Relaxed structures: Sn(100) on Ta-ended Ta2N(10−11) (ε-Fe2N structure)

The metal film is strained to fit the substrate, and the learned potential PET-MAD placed it. DFT then relaxed the substrate's upper half and the film's two nearest planes, with the rest of the film rigid.

The substrate's slab alone (36 N and 72 Ta atoms), relaxed in r2SCAN+rVV10:
108
Lattice="-3.8615 9.8264 0 -12.5026 -4.9132 0 0 0 31.27" pbc="T T F"
N -9.822 -3.585 5.5
N -11.752 1.328 5.5
N -4.536 1.328 5.5
N -6.467 6.242 5.5
Ta -9.708 1.009 5.64
Ta -2.491 1.009 5.64
Ta -11.638 5.923 5.64
Ta -4.422 5.923 5.64
Ta -11.874 -3.684 5.957
N -8.078 -0.297 6.042
N -0.861 -0.297 6.042
Ta -13.805 1.229 5.957
Ta -6.588 1.229 5.957
N -10.009 4.616 6.042
N -2.792 4.616 6.042
Ta -8.519 6.143 5.957
Ta -9.633 -1.769 6.505
Ta -11.563 3.144 6.505
Ta -4.347 3.144 6.505
Ta -6.277 8.058 6.505
N -11.768 -1.759 6.614
N -4.551 -1.759 6.614
N -13.699 3.155 6.614
N -6.482 3.155 6.614
Ta -6.686 -1.654 6.89
Ta -8.617 3.26 6.89
Ta -1.4 3.26 6.89
Ta -3.331 8.173 6.89
Ta -11.67 0.173 7.452
Ta -4.453 0.173 7.452
Ta -13.6 5.086 7.452
Ta -6.384 5.086 7.452
Ta -8.551 0.456 8.083
Ta -1.335 0.456 8.083
Ta -10.482 5.369 8.083
Ta -3.265 5.369 8.083
Ta -11.557 -2.638 8.646
Ta -13.488 2.275 8.646
Ta -6.271 2.275 8.646
Ta -8.202 7.189 8.646
N -6.479 -2.501 8.883
N -8.409 2.412 8.883
N -1.193 2.412 8.883
N -3.124 7.325 8.883
Ta -8.604 -2.422 9.107
Ta -10.535 2.491 9.107
Ta -3.318 2.491 9.107
Ta -5.249 7.405 9.107
N -10.066 -3.955 9.438
N -11.996 0.958 9.438
N -4.78 0.958 9.438
N -6.71 5.871 9.438
Ta -13.467 -0.565 9.728
Ta -6.25 -0.565 9.728
Ta -15.398 4.348 9.728
Ta -8.181 4.348 9.728
N -8.388 -0.46 9.996
N -1.171 -0.46 9.996
N -10.319 4.453 9.996
N -3.102 4.453 9.996
Ta -10.539 -0.358 10.257
Ta -3.326 -0.36 10.256
Ta -12.47 4.554 10.257
Ta -5.255 4.553 10.255
Ta -8.183 1.517 10.879
Ta -0.974 1.52 10.89
Ta -10.116 6.432 10.881
Ta -2.903 6.435 10.893
Ta -10.508 -3.171 11.347
Ta -12.44 1.742 11.349
Ta -7.16 6.651 11.349
Ta -5.226 1.737 11.35
Ta -8.178 -1.322 11.914
Ta -10.108 3.59 11.913
Ta -2.897 3.587 11.917
Ta -4.831 8.5 11.917
N -10.322 -1.212 12.215
N -3.113 -1.213 12.202
N -12.255 3.702 12.216
N -5.04 3.702 12.203
Ta -12.465 -1.094 12.59
Ta -5.255 -1.104 12.576
Ta -14.397 3.818 12.599
Ta -7.182 3.808 12.564
N -8.633 2.252 12.849
N -1.428 2.26 12.898
N -10.565 7.165 12.862
N -3.359 7.175 12.915
Ta -10.129 0.786 13.048
Ta -12.065 5.703 13.042
Ta -2.905 0.769 13.077
Ta -4.841 5.688 13.068
N -5.01 0.83 13.414
N -12.213 0.852 13.418
N -6.945 5.736 13.41
N -14.146 5.767 13.418
Ta -12.341 -3.926 13.531
Ta -14.271 0.981 13.535
Ta -9.017 5.843 13.543
Ta -7.081 0.945 13.55
Ta -11.952 2.785 14.048
Ta -4.784 2.773 14.037
Ta -6.73 7.677 14.033
Ta -10.026 -2.127 14.051
Ta -7.415 -1.658 14.547
Ta -9.312 3.236 14.55
Ta -2.197 3.355 14.531
Ta -4.155 8.294 14.527

The strained film alone (64 Sn atoms), relaxed in r2SCAN+rVV10:
64
Lattice="-3.8615 9.8264 0 -12.5026 -4.9132 0 0 0 31.27" pbc="T T F"
Sn -2.26 0.914 15.678
Sn -10.735 0.049 15.977
Sn -12.289 4.793 16.52
Sn -4.612 -0.816 16.599
Sn -7.068 1.138 16.647
Sn -7.024 4.356 16.61
Sn -9.555 6.154 16.643
Sn -10.795 -3.086 16.715
Sn -13.498 -1.404 16.686
Sn -13.136 1.838 16.713
Sn -4.395 2.714 16.737
Sn -3.408 5.598 16.68
Sn -6.026 7.195 16.73
Sn -8.087 -1.683 16.753
Sn -9.755 2.818 16.756
Sn -3.803 9.186 16.912
Sn -10.513 -0.161 19.03
Sn -1.644 0.721 19.256
Sn -4.835 -0.764 19.542
Sn -12.327 4.997 19.475
Sn -13.515 -1.176 19.621
Sn -7.266 1.338 19.571
Sn -12.893 1.904 19.644
Sn -4.237 2.324 19.634
Sn -6.675 4.433 19.557
Sn -3.619 5.411 19.591
Sn -9.31 5.999 19.587
Sn -11.073 -3.227 19.656
Sn -7.909 -1.704 19.675
Sn -9.897 2.876 19.669
Sn -15.465 3.554 19.671
Sn -6.056 7.519 19.655
Sn -10.955 -2.703 22.582
Sn -7.979 -2.242 22.582
Sn -13.632 -1.628 22.582
Sn -4.704 -0.246 22.582
Sn -1.727 0.215 22.582
Sn -10.357 0.368 22.582
Sn -7.381 0.829 22.582
Sn -13.035 1.443 22.582
Sn -4.106 2.825 22.582
Sn -9.76 3.439 22.582
Sn -6.784 3.9 22.582
Sn -15.414 4.053 22.582
Sn -12.437 4.514 22.582
Sn -3.509 5.895 22.582
Sn -9.163 6.51 22.582
Sn -6.186 6.97 22.582
Sn -11.104 -3.47 25.516
Sn -7.829 -1.474 25.516
Sn -4.853 -1.014 25.516
Sn -13.483 -0.86 25.516
Sn -10.507 -0.399 25.516
Sn -1.578 0.982 25.516
Sn -7.232 1.597 25.516
Sn -4.255 2.057 25.516
Sn -12.886 2.211 25.516
Sn -9.909 2.671 25.516
Sn -15.563 3.285 25.516
Sn -6.634 4.667 25.516
Sn -3.658 5.128 25.516
Sn -12.288 5.281 25.516
Sn -9.312 5.742 25.516
Sn -6.037 7.738 25.516

The substrate's slab alone (36 N and 72 Ta atoms), relaxed in r2SCAN+rVV10:
108
Lattice="-3.8615 9.8264 0 -12.5026 -4.9132 0 0 0 31.27" pbc="T T F"
N -9.822 -3.585 5.5
N -11.752 1.328 5.5
N -4.536 1.328 5.5
N -6.467 6.242 5.5
Ta -9.708 1.009 5.64
Ta -2.491 1.009 5.64
Ta -11.638 5.923 5.64
Ta -4.422 5.923 5.64
Ta -11.874 -3.684 5.957
N -8.078 -0.297 6.042
N -0.861 -0.297 6.042
Ta -13.805 1.229 5.957
Ta -6.588 1.229 5.957
N -10.009 4.616 6.042
N -2.792 4.616 6.042
Ta -8.519 6.143 5.957
Ta -9.633 -1.769 6.505
Ta -11.563 3.144 6.505
Ta -4.347 3.144 6.505
Ta -6.277 8.058 6.505
N -11.768 -1.759 6.614
N -4.551 -1.759 6.614
N -13.699 3.155 6.614
N -6.482 3.155 6.614
Ta -6.686 -1.654 6.89
Ta -8.617 3.26 6.89
Ta -1.4 3.26 6.89
Ta -3.331 8.173 6.89
Ta -11.67 0.173 7.452
Ta -4.453 0.173 7.452
Ta -13.6 5.086 7.452
Ta -6.384 5.086 7.452
Ta -8.551 0.456 8.083
Ta -1.335 0.456 8.083
Ta -10.482 5.369 8.083
Ta -3.265 5.369 8.083
Ta -11.557 -2.638 8.646
Ta -13.488 2.275 8.646
Ta -6.271 2.275 8.646
Ta -8.202 7.189 8.646
N -6.479 -2.501 8.883
N -8.409 2.412 8.883
N -1.193 2.412 8.883
N -3.124 7.325 8.883
Ta -8.604 -2.422 9.107
Ta -10.535 2.491 9.107
Ta -3.318 2.491 9.107
Ta -5.249 7.405 9.107
N -10.066 -3.955 9.438
N -11.996 0.958 9.438
N -4.78 0.958 9.438
N -6.71 5.871 9.438
Ta -13.467 -0.565 9.728
Ta -6.25 -0.565 9.728
Ta -15.398 4.348 9.728
Ta -8.181 4.348 9.728
N -8.388 -0.46 9.996
N -1.171 -0.46 9.996
N -10.319 4.453 9.996
N -3.102 4.453 9.996
Ta -10.543 -0.362 10.254
Ta -3.326 -0.362 10.254
Ta -12.473 4.551 10.254
Ta -5.257 4.551 10.254
Ta -8.188 1.519 10.886
Ta -0.971 1.519 10.886
Ta -10.119 6.432 10.886
Ta -2.902 6.432 10.886
Ta -10.51 -3.175 11.349
Ta -12.441 1.739 11.349
Ta -5.224 1.739 11.349
Ta -7.155 6.652 11.349
Ta -8.179 -1.324 11.917
Ta -10.11 3.589 11.917
Ta -2.893 3.589 11.917
Ta -4.824 8.502 11.917
N -10.325 -1.212 12.209
N -3.108 -1.212 12.209
N -12.255 3.701 12.209
N -5.039 3.701 12.209
Ta -12.466 -1.098 12.58
Ta -5.249 -1.098 12.58
Ta -14.397 3.815 12.58
Ta -7.18 3.815 12.58
N -8.635 2.256 12.878
N -1.418 2.256 12.878
N -10.566 7.17 12.878
N -3.349 7.17 12.878
Ta -10.125 0.78 13.058
Ta -2.908 0.78 13.058
Ta -12.056 5.693 13.058
Ta -4.839 5.693 13.058
N -12.22 0.843 13.414
N -5.003 0.843 13.414
N -14.15 5.757 13.414
N -6.934 5.756 13.414
Ta -12.352 -3.95 13.543
Ta -14.283 0.963 13.543
Ta -7.066 0.963 13.543
Ta -8.997 5.876 13.543
Ta -10.047 -2.134 14.044
Ta -11.978 2.78 14.044
Ta -4.761 2.78 14.044
Ta -6.692 7.693 14.044
Ta -7.436 -1.621 14.543
Ta -9.367 3.292 14.543
Ta -2.15 3.292 14.543
Ta -4.081 8.206 14.543

The strained film alone (64 Sn atoms), relaxed in r2SCAN+rVV10:
64
Lattice="-3.8615 9.8264 0 -12.5026 -4.9132 0 0 0 31.27" pbc="T T F"
Sn -11.852 -2.771 16.775
Sn -8.851 -1.796 16.776
Sn -5.601 -0.314 16.775
Sn -11.255 0.3 16.775
Sn -2.599 0.66 16.776
Sn -8.253 1.275 16.776
Sn -13.907 1.889 16.776
Sn -5.004 2.757 16.775
Sn -10.657 3.371 16.775
Sn -2.002 3.731 16.776
Sn -7.656 4.345 16.776
Sn -13.31 4.959 16.776
Sn -4.406 5.827 16.775
Sn -10.06 6.442 16.775
Sn -7.058 7.416 16.776
Sn -3.809 8.898 16.775
Sn -11.96 -3.002 19.712
Sn -8.738 -1.561 19.711
Sn -5.708 -0.545 19.712
Sn -11.362 0.069 19.712
Sn -2.486 0.896 19.711
Sn -8.14 1.51 19.711
Sn -13.794 2.124 19.711
Sn -5.111 2.525 19.712
Sn -10.765 3.139 19.712
Sn -1.889 3.967 19.711
Sn -7.543 4.581 19.711
Sn -13.197 5.195 19.711
Sn -4.513 5.596 19.712
Sn -10.167 6.21 19.712
Sn -6.946 7.651 19.711
Sn -3.916 8.667 19.712
Sn -11.841 -2.516 22.702
Sn -8.865 -2.055 22.702
Sn -5.59 -0.059 22.702
Sn -2.614 0.402 22.702
Sn -11.244 0.555 22.702
Sn -8.268 1.016 22.702
Sn -13.922 1.63 22.702
Sn -4.993 3.012 22.702
Sn -2.017 3.472 22.702
Sn -10.647 3.626 22.702
Sn -7.67 4.086 22.702
Sn -13.324 4.701 22.702
Sn -4.395 6.082 22.702
Sn -10.049 6.697 22.702
Sn -7.073 7.157 22.702
Sn -3.798 9.153 22.702
Sn -11.991 -3.283 25.636
Sn -8.716 -1.287 25.636
Sn -5.74 -0.827 25.636
Sn -11.393 -0.213 25.636
Sn -2.465 1.169 25.636
Sn -8.118 1.783 25.636
Sn -5.142 2.244 25.636
Sn -13.772 2.398 25.636
Sn -10.796 2.858 25.636
Sn -1.867 4.24 25.636
Sn -7.521 4.854 25.636
Sn -4.545 5.315 25.636
Sn -13.175 5.468 25.636
Sn -10.198 5.929 25.636
Sn -6.924 7.925 25.636
Sn -3.947 8.385 25.636
